Relaxed structures: amorphous Si0.6Nd0.4O1.1N0.47 on 4H-SiC

The learned potential PET-MAD made the insulator by melting and quenching. DFT then relaxed each cell, the stacks only partly.

A cell of the glass alone (N21Nd17O46Si26), relaxed in r2SCAN:
110
Lattice="11.6682 0.0247 -0.0719 0.0247 11.5079 -0.2318 -0.0719 -0.2318 11.4636" pbc="T T T"
N 7.234 5.604 -0.124
Si 0.772 6.401 0.029
O 8.551 7.856 -0.023
Si 9.205 9.364 -0.043
O 1.643 5.095 0.059
N 1.661 7.892 0.221
O 1.244 10.71 0.31
N 4.456 5.547 0.53
O 10.9 3.757 0.631
Si 0.666 9.277 0.699
O 5.01 10.416 0.721
Si 11.588 2.317 0.871
O 1.526 2.345 1.111
Si 6.021 5.403 1.054
O 11.217 6.445 1.129
O 8.833 10.369 1.139
O 4.485 2.503 1.25
Nd 3.076 0.598 1.263
O 6.971 1.307 1.343
Nd 9.074 4.77 1.501
Nd 4.25 7.987 1.576
O 6.655 3.956 1.651
Nd 2.931 4.252 1.709
Si 5.98 2.473 1.928
O 6.33 6.495 2.212
O 0.072 8.877 2.226
O 10.942 1.672 2.262
O 2.643 9.582 2.32
Si 11.082 7.397 2.434
O 2.785 6.319 2.883
O 9.601 7.749 2.901
Nd 6.277 11.121 2.878
O 5.791 8.951 3.057
O 1.368 0.332 3.286
Si 2.518 10.678 3.448
N 5.821 2.127 3.555
O 9.287 4.98 3.634
Si 0.056 1.27 3.725
O 3.899 -0.027 3.77
O 0.274 6.736 3.754
Nd 7.339 7.603 3.87
O 3.168 2.96 4.142
Si 1.86 6.407 4.171
Nd 10.458 9.584 4.302
O 10.759 0.33 4.547
Si 4.828 2.949 4.596
N 0.397 2.634 4.664
O 5.052 4.592 4.785
O 8.249 9.904 4.761
O 1.644 4.949 4.915
O 2.108 10.221 4.934
Si 1.872 3.304 5.101
O 2.392 7.531 5.186
Nd 10.72 4.803 5.306
O 6.006 10.71 5.624
O 9.73 7.37 5.801
O 6.185 6.889 5.866
Si 1.899 8.911 5.943
O 4.87 2.251 6.043
Si 5.633 5.332 6.125
Si 7.544 10.631 6.091
N 0.239 8.935 6.158
Nd 3.951 0.064 6.32
O 8.134 0.621 6.568
O 6.991 4.573 6.587
Nd 10.396 1.325 6.708
O 2.168 2.939 6.655
Si 11.005 7.733 6.81
O 3.103 9.203 6.977
O 9.875 3.539 7.08
N 0.121 6.259 7.185
O 4.543 5.505 7.317
Nd 8.147 6.528 7.367
N 7.851 9.667 7.52
Nd 6.623 2.387 7.552
Nd 4.489 7.712 7.959
O 2.452 0.313 8.088
N 10.414 11.187 8.147
O 5.001 0.841 8.295
Si 1.734 2.801 8.251
N 10.2 8.303 8.302
Si 9.425 9.9 8.37
O 0.322 2.011 8.458
Si 1.051 5.954 8.544
O 1.261 4.341 8.654
N 2.538 6.67 9.009
Si 3.609 0.939 9.14
Si 7.155 9.29 9.098
N 6.88 7.606 9.208
N 2.966 2.498 9.348
N 6.061 3.747 9.288
Nd 10.438 3.844 9.409
N 8.597 5.449 9.375
O 1.042 8.823 9.379
O 5.854 10.131 9.536
Si 11.233 8.062 9.641
Nd 0.713 -0.148 9.688
Nd 3.981 4.583 9.691
N 11.617 6.367 9.856
N 8.555 9.875 9.936
Si 7.467 4.145 10.056
Si 2.343 7.971 10.102
Si 7.763 6.629 10.344
N 3.869 8.585 10.293
N 8.518 2.857 10.412
N 3.551 -0.056 10.502
Si 4.558 10.109 10.577
O 10.99 1.133 11.124
N 10.809 8.865 11.096
Nd 8.641 0.703 11.308

A cell of the glass alone (N21Nd17O46Si26), relaxed in r2SCAN:
110
Lattice="11.7872 -0.0172 0.12 -0.0172 11.3457 -0.392 0.12 -0.392 11.6633" pbc="T T T"
Si 11.745 4.942 0.056
N 3.636 4.238 0.205
O 8.009 10.328 0.399
O 1.748 2.196 0.492
O 10.8 9.699 0.51
Si 4.067 5.913 0.609
O 10.311 5.126 0.763
Si 9.222 6.297 1.005
Si 2.262 3.577 1.095
O 0.421 7.613 1.084
Nd 0.186 0.316 1.214
N 1.059 4.776 1.239
O 7.365 1.436 1.407
O 1.669 9.979 1.371
N 2.899 6.815 1.47
O 5.37 6.033 1.638
O 8.023 5.411 1.677
Si 10.944 8.64 1.659
Si 1.262 6.409 1.884
Si 7.57 -0.073 2.056
Nd 5.102 1.752 2.054
N 9.782 7.423 2.122
O 10.861 2.223 2.272
N 6.066 10.891 2.308
Si 6.606 5.297 2.444
O 6.328 3.742 2.518
O 2.966 3.272 2.579
Nd 8.571 2.672 2.839
O 8.864 0.182 3.023
N 0.468 6.651 3.417
N 11.111 9.112 3.368
N 3.698 0.423 3.522
Si 4.914 10.639 3.497
Nd 1.784 9.459 3.624
N 0.817 0.836 3.712
Si 11.6 2.184 3.698
Si 10.65 7.435 3.668
O 4.254 9.143 3.719
O 0.666 3.566 3.938
O 6.642 6.077 3.881
Nd 4.375 6.879 3.895
Si 2.309 3.775 3.995
Si 2.384 0.904 4.435
N 2.639 5.341 4.358
Nd 10.091 11.015 4.502
N 7.078 2.077 4.564
O 10.427 2.191 4.845
Si 1.334 6.341 4.905
O 9.775 6.999 4.949
O 2.589 2.491 5.037
O 5.614 11.011 5.006
Si 6.896 0.742 5.584
N 1.792 7.813 5.637
O 8.11 11.123 5.646
N 2.413 -0.109 5.82
N 5.024 3.756 5.836
Si 6.549 3.082 5.88
O 0.296 5.52 5.888
Nd 7.831 6.377 5.978
O 4.603 6.502 6.21
Nd 0.255 3.241 6.463
O 7.702 4.089 6.53
Si 4.227 4.974 6.646
O 11.478 0.114 6.746
Si 1.268 0.068 7.025
N 6.403 1.673 6.998
O 2.714 4.396 7.037
O 7.785 8.454 7.049
Nd 3.943 1.902 7.104
Nd 3.197 8.705 7.544
O 1.545 1.564 7.739
Nd 11.754 7.077 7.652
Nd 6.764 10.537 7.69
O 10.305 9.093 7.79
O 1.441 10.353 7.849
Si 8.94 8.323 8.204
O 4.737 4.939 8.28
O 10.462 2.408 8.388
O 11.794 4.619 8.435
N 9.363 6.727 8.426
Nd 7.971 2.635 8.611
O 4.621 -0.012 8.726
O 5.242 8.181 8.743
O 1.973 7.277 8.772
Nd 10.537 -0.059 8.962
O 8.344 0.501 9.01
Nd 2.315 4.988 9.264
O 3.431 2.738 9.416
Si 10.751 3.721 9.352
N 6.924 6.017 9.515
O 8.279 9.146 9.501
Si 5.601 5.002 9.625
N 9.234 4.305 9.728
Si 8.676 5.884 9.733
Nd 2.089 0.7 10.02
Si 5.781 7.318 9.966
O 5.863 3.475 10.157
O 6.253 10.511 10.163
N 3.324 10.043 10.269
Si 4.686 -0.333 10.401
O 11.819 0.128 10.742
Si 4.444 2.7 10.706
O 11.694 3.288 10.656
O 0.685 5.747 10.683
N 4.618 6.092 10.653
Si 7.317 9.449 10.797
O 8.938 6.559 11.237
O 6.424 8.153 11.187
N 4.641 1.161 11.272
Nd 2.269 8.253 11.329

A cell of the glass alone (N21Nd17O46Si26), relaxed in r2SCAN:
110
Lattice="11.4779 -0.1368 0.2744 -0.1368 11.7253 -0.0384 0.2744 -0.0384 11.6899" pbc="T T T"
O 3.631 3.469 0.209
Si 5.127 4.069 0.289
O 10.863 4.253 0.371
Si 9.455 5.044 0.426
N 3.996 0.056 0.477
O 8.053 1.293 0.748
N 9.437 6.68 0.94
O 5.976 2.895 1.085
O 11.325 8.745 1.141
O 4.094 9.094 1.242
O 8.507 3.941 1.303
O 5.146 5.397 1.252
Si 7.536 2.591 1.544
Nd 1.587 10.455 1.632
O 6.189 10.554 1.618
Si 4.55 10.673 1.552
O 1.561 1.139 1.705
Si 10.02 8.041 1.81
Nd 3.685 1.844 2.066
Nd 6.293 8.171 2.171
N 8.647 9.095 2.183
O 10.498 1.718 2.268
Nd 8.882 0.005 2.844
Si 0.38 1.393 2.816
O 3.271 4.391 2.834
Si 4.669 5.194 2.832
N 3.745 11.221 2.997
O 7.786 2.237 3.076
O 4.783 6.684 3.433
Nd 9.817 3.629 3.528
O 5.713 4.141 3.53
N 10.252 7.649 3.498
O 11.471 5.176 3.612
N 11.343 11.417 3.618
O 0.781 2.584 3.839
Si 8.898 8.662 3.863
Si 11.293 6.616 4.32
N 1.417 7.205 4.374
O 7.559 7.961 4.525
O 5.466 9.724 4.505
O 8.068 4.802 4.579
Si 4.058 10.607 4.564
Nd 1.939 4.544 4.748
N 9.213 10.076 4.722
Si 6.569 4.265 4.912
O 7.722 0.452 5.012
Si 10.767 10.652 4.979
Si 1.534 8.67 5.079
N 3 9.373 5.235
O 9.503 2.407 5.443
Nd 4.782 7.59 5.614
N 0.157 9.521 5.553
O 6.744 2.816 5.714
O 4.173 -0.01 5.804
Si 8.033 1.801 5.804
O 3.779 3.523 5.84
O 10.573 6.344 5.806
N 5.841 5.385 5.979
Nd 7.194 10.181 6.032
O 0.355 4.347 6.49
Nd 8.182 6.186 6.516
O 10.816 11.561 6.454
Si 4.433 4.74 6.777
N 3.285 5.999 6.797
Si 11.192 5.644 7.207
Si 11.239 10.177 7.325
O 8.339 1.514 7.414
Nd 4.317 1.778 7.423
Nd 10.879 2.147 7.439
O 8.295 8.238 7.361
O 5.433 9.142 7.406
O 1.763 1.902 7.628
O 0.839 6.748 7.606
Nd 3.215 10.298 7.65
N 6.29 -0.1 7.988
O 0.995 10.174 8.026
N 9.809 5.5 8.054
Si 2.41 6.636 8.104
N 4.771 3.989 8.234
O 9.953 9.895 8.271
O 2.944 8.138 8.42
O 7.539 4.523 8.487
Si 7.408 0.969 8.695
Si 5.928 10.101 8.722
Si 8.723 8.855 8.804
Si 6.17 3.836 9.079
Si 1.638 1.325 9.153
O 6.44 2.224 9.172
Si 9.07 4.592 9.21
N 3.119 0.521 9.384
O 9.785 3.131 9.382
N 7.347 9.587 9.389
O 11.614 0.479 9.515
O 2.465 6.01 9.652
N 4.616 10.103 9.804
O 8.425 0.552 9.859
O 1.323 2.521 10.247
N 9.487 8.224 10.201
Nd 11.409 9.79 10.513
O 6.051 4.436 10.592
Si 3.509 11.192 10.61
N 8.871 5.391 10.694
Nd 3.628 8.224 10.7
N 2.227 10.054 11.026
Nd 1.901 4.385 11.129
Nd 10.364 1.633 11.199
Si 8.723 7.082 11.206
Nd 7.966 10.519 11.422
O 7.288 7.646 11.757
O 10.145 11.139 11.843

A cell of the glass alone (N21Nd17O46Si26), relaxed in r2SCAN:
110
Lattice="11.6699 0.2888 -0.0118 0.2888 11.7712 -0.0216 -0.0118 -0.0216 11.5716" pbc="T T T"
N 2.51 6.132 0.058
Si 8.51 8.582 0.1
O 0.731 4.154 0.165
Si 2.075 0.703 0.313
Nd 6.311 5.513 0.328
Nd 9.165 0.355 0.365
N 8.095 10.15 0.445
Si 6.529 10.792 0.403
O 6.662 0.71 0.588
O 11.782 7.162 0.605
O 10.759 2.468 0.982
O 9.503 8.024 1.256
N 3.575 4.145 1.564
Si 2.819 5.603 1.632
N 6.188 3.318 1.754
Si 10.674 6.961 1.834
O 5.796 10.406 1.818
N 1.554 1.056 1.894
O 10.309 5.415 1.854
O 11.014 11.778 1.899
Si 6.804 1.796 1.958
Si 11.557 1.416 2.132
O 8.407 1.67 2.264
O 7.483 6.419 2.401
Si 4.833 3.867 2.676
O 2.337 6.371 2.906
O 6.016 0.942 3.067
Nd 9.535 3.727 3.085
Si 6.275 11.091 3.222
N 5.165 5.434 3.294
N 10.817 7.689 3.321
Nd 8.393 8.409 3.361
N 11.203 2.034 3.667
Si 6.763 5.738 3.682
O 4.253 2.905 3.941
N 7.667 10.564 3.994
O 7.622 4.509 4.277
O 4.996 11.121 4.259
Nd 9.499 0.261 4.392
Nd 1.658 1.17 4.447
O 4.301 8.59 4.375
O 6.941 7.016 4.83
O 2.537 10.516 4.778
Nd 3.674 6.522 4.879
Si 11.223 7.777 4.909
Si 4.115 9.996 5.054
O 11.892 11.517 5.331
O 8.057 1.596 5.441
O 10.03 4.132 5.412
O 9.69 8.411 5.432
Si 4.314 3.134 5.565
N 0.805 8.399 5.567
Si 1.209 10.007 5.671
O 11.424 6.378 5.796
O 2.625 3.265 5.88
O 4.914 4.555 5.995
Nd 6.69 11.877 6.071
O 5.079 1.985 6.375
Nd 7.968 3.622 6.438
Si 6.572 7.126 6.446
Si 10.786 5.038 6.48
N 4.458 10.396 6.688
N 8.969 10.781 6.716
Si 9.085 9.137 6.756
N 5 7.363 6.879
O 2.129 0.739 6.977
O 2.458 5.729 6.979
O 7.66 8.316 7.105
Si 2.081 4.154 7.203
O 7.107 5.778 7.201
O 1.796 10.069 7.261
N 0.388 3.877 7.431
Si 3.125 11.122 7.433
O 9.972 1.199 7.909
N 9.875 5.386 7.881
Nd 1.194 7.598 7.906
O 10.193 8.694 7.929
Si 9.139 11.826 8.045
Nd 4.792 5.297 8.235
O 7.325 0.553 8.376
Nd 0.405 1.464 8.379
O 2.857 3.671 8.531
O 7.788 3.39 8.749
Nd 4.95 8.816 8.727
Si 11.162 4.896 8.878
O 3.548 11.169 8.996
Nd 8.152 6.602 9.165
O 2.9 8.134 9.338
Si 10.351 9.431 9.391
O 9.732 10.945 9.412
N 0.414 5.807 9.625
O 5.849 6.715 9.615
O 11.881 9.339 9.784
N 10.565 3.58 9.914
Nd 6.174 1.805 10.036
Si 8.778 3.525 10.029
O 5.241 3.9 10.245
O 9.397 8.467 10.274
N 5.558 10.61 10.603
Si 4.015 11.328 10.605
N 0.982 1.597 10.732
O 8.299 4.902 10.773
O 8.374 2.205 10.876
Nd 3.079 3.392 10.906
N 3.687 1.182 11.173
Si 0.877 5.722 11.239
Si 11.56 3.064 11.266
Nd 1.894 8.641 11.3
O 7.36 7.507 11.383
N 2.645 10.786 11.498

A cell of the glass alone (N21Nd17O46Si26), relaxed in r2SCAN:
110
Lattice="11.2935 0.0581 -0.254 0.0581 11.6244 0.2468 -0.254 0.2468 11.7198" pbc="T T T"
O 9.624 2.84 0.11
Si 8.582 10.192 0.165
N 5.593 0.529 0.453
Nd 0.591 1.884 0.476
Nd 2.389 8.422 0.55
Nd 9.048 6.698 0.797
O 9.437 8.991 0.829
Si 6.161 2.044 0.891
N 4.319 7.148 0.886
O 6.961 7.378 1.212
O 8.433 11.203 1.406
Si 8.91 2.994 1.53
O 2.36 2.963 1.658
O 8.461 4.501 1.935
N 7.569 1.938 1.995
Nd 3.23 5.248 1.964
Si 5.564 7.151 2.041
O 5.004 2.584 2.071
O 1.755 6.925 2.091
N 0.348 0.251 2.389
O 10.222 2.55 2.438
N 2.36 9.743 2.42
Nd 4.667 10.635 2.402
Si 7.841 0.292 2.501
Si 3.43 2.251 2.679
O 5.546 5.666 2.721
N 3.104 0.655 2.979
O 9.483 7.422 2.985
Si 10.646 1.163 3.185
O 5.425 8.339 3.179
Nd 10.549 9.584 3.159
Si 1.862 11.172 3.248
N 9.203 0.153 3.532
Nd 6.793 3.984 3.464
O 6.745 11.071 3.495
O 3.518 3.297 3.974
Nd 2.439 7.998 4.171
O 10.488 5.211 4.265
Si 10.221 6.77 4.297
O 3.296 5.805 4.364
O 0.258 7.678 4.6
O 1.295 10.47 4.667
O 7.929 2.175 4.814
N 10.759 1.554 4.855
O 4.367 10.227 4.935
Si 9.08 1.05 5.033
Nd 6.46 9.203 5.09
Si 3.318 4.406 5.226
O 7.693 4.868 5.464
N 9.185 7.175 5.667
O 10.329 9.592 5.807
Nd 10.822 3.725 5.879
O 6.42 7.085 6.013
N 1.875 4.278 6.133
N 4.66 4.174 6.343
Si 7.852 6.275 6.273
O 8.932 0.336 6.443
Si 3.812 10.4 6.431
Si 9.464 8.544 6.657
O 3.449 8.798 6.696
Nd 0.365 11.277 6.734
Nd 7.196 2.978 6.825
O 7.992 9.254 6.954
O 2.697 11.353 7.054
O 5.191 10.879 7.286
O 2.27 6.655 7.496
O 9.161 3.295 7.573
Si 1.95 5.027 7.614
O 4.198 1.761 7.748
O 0.767 1.744 7.85
Si 4.374 3.441 7.86
Nd 5.367 6.149 7.931
N 7.91 6.111 7.988
Si 5.251 0.538 8.073
O 6.778 0.956 8.129
Si 2.76 8.138 8.074
N 10.021 8.108 8.278
N 0.514 4.541 8.538
N 1.546 9.194 8.575
Nd 8.368 10.829 8.584
N 3.172 4.401 8.674
N 5.753 3.741 8.827
O 10.758 11.078 8.753
O 4.067 7.877 9.02
Si 0.544 2.788 9.062
Si 8.902 6.933 9.128
Nd 2.291 0.325 9.15
Si 0.246 8.408 9.296
O 10.591 2.612 9.78
Nd 8.556 3.77 9.795
O 4.744 11.664 9.771
O 0.884 7.007 9.881
Si 0.209 5.527 9.983
N 1.899 2.449 10.139
N 9.866 5.805 10.127
Si 2.622 3.958 10.283
O 5.823 5.858 10.283
O 8.034 7.729 10.256
Si 10.931 10.834 10.34
Si 5.501 4.277 10.483
O -0.046 9.169 10.774
Nd 5.629 8.102 10.879
N 6.924 10.389 10.903
O 9.432 11.194 10.868
O 1.379 4.864 11.011
O 3.955 4.166 11.169
O 0.854 11.59 11.244
Si 5.457 11.213 11.259
N 6.489 3.415 11.501
O 4.317 10.1 11.712

A cell of the glass alone (N21Nd17O46Si26), relaxed in r2SCAN:
110
Lattice="11.4758 0.1111 -0.0086 0.1111 11.5029 -0.2279 -0.0086 -0.2279 11.4353" pbc="T T T"
N 8.359 2.078 0.01
Si 3.76 6.643 0.006
O 9.896 6.77 -0.005
Si 10.018 2.511 0.1
N 6.923 11.061 0.109
Si 9.025 5.438 0.295
Nd 1.395 9.324 0.608
O 2.783 5.484 0.714
Nd 9.083 9.045 0.842
N 4.181 10.997 0.769
O 2.127 1.504 0.929
O 5.868 4.442 1.015
O 5.608 1.876 1.1
O 4.654 7.349 1.152
Si 5.581 0.266 1.266
Nd 3.838 3.241 1.273
O 10.406 2.41 1.675
N 8.447 5.098 1.797
Si 2.911 0.359 1.884
O 6.674 8.973 1.903
O 11.096 9.065 1.913
Nd 7.52 2.821 2.125
Si 2.207 5.854 2.246
O 1.784 10.933 2.242
O 0.804 4.938 2.325
O 2.05 7.438 2.324
O 8.646 10.472 2.765
Si 7.056 10.221 2.899
N 5.98 0.103 2.992
Nd 0.657 1.858 3.045
N 3.479 1.455 3.115
O 3.375 5.186 3.199
Nd 5.208 7.567 3.266
Si 8.384 5.561 3.375
Si 11.406 5.171 3.726
O 7.718 7.085 3.785
O 9.933 5.818 3.889
O 3.745 9.171 3.901
Si 4.917 1.094 3.992
Nd 1.085 8.82 3.98
O 8.21 1.851 4.41
N 7.631 4.473 4.379
O 0.802 6.256 4.413
O 6.887 9.439 4.389
O 11.467 3.772 4.488
N 5.607 2.55 4.558
Nd 9.451 11.433 4.824
Si 7.937 8.289 4.928
N 0.047 0.927 5.031
Si 7.214 2.965 5.087
O 9.452 8.606 5.219
Si 3.844 10.181 5.169
O 4.632 0.073 5.291
Nd 4.18 4.37 5.273
O 2.276 10.649 5.265
O 5.325 6.331 5.452
O 11.392 10.225 5.831
Si 0.831 -0.11 6.11
Si 1.014 6.228 6.058
O 1.296 7.811 6.193
N 2.086 4.951 6.346
O 7.262 7.761 6.341
N 4.501 9.489 6.51
Nd 8.703 5.343 6.551
O 7.376 3.249 6.685
O 8.123 10.747 6.657
Nd 11.326 2.717 6.782
O 11.074 6.108 6.844
Si 5.909 6.97 6.834
O 9.472 1.303 7.313
Nd 10.726 8.623 7.375
O 1.154 0.69 7.491
Nd 5.836 11.288 7.487
N 4.571 7.187 7.903
Si 4.018 8.813 7.938
O 9.822 4.073 8.014
Si 2.358 4.62 7.97
Si 8.883 -0.043 8.09
N 4.055 4.311 8.129
N 6.65 5.918 8.089
O 4.331 1.51 8.366
O 2.438 8.754 8.354
O 9.121 6.771 8.547
N 10.266 10.58 8.529
O 1.321 3.496 8.552
Si 4.98 5.694 8.711
O 1.944 5.967 8.857
Nd 8.149 2.789 9.011
O 4.851 9.739 9.01
N 7.686 0.379 9.24
Si 4.497 2.894 9.188
Si 1.937 7.567 9.349
Nd 10.999 5.54 9.406
Si 7.733 6.582 9.403
O 0.337 7.745 9.534
Nd 1.793 1.224 9.824
N 5.991 3.328 9.767
Si 10.789 11.272 9.973
O 7.394 7.926 10.225
N 10.879 1.496 10.301
O 3.389 2.819 10.405
N 4.947 5.757 10.405
O 0.779 10.612 10.442
N 7.744 5.226 10.528
N 2.894 7.661 10.724
Si 7.945 0.247 10.938
Si 6.16 4.557 10.905
O 9.527 10.841 11.036
O 10.03 3.96 11.126
Nd 5.443 8.903 11.089
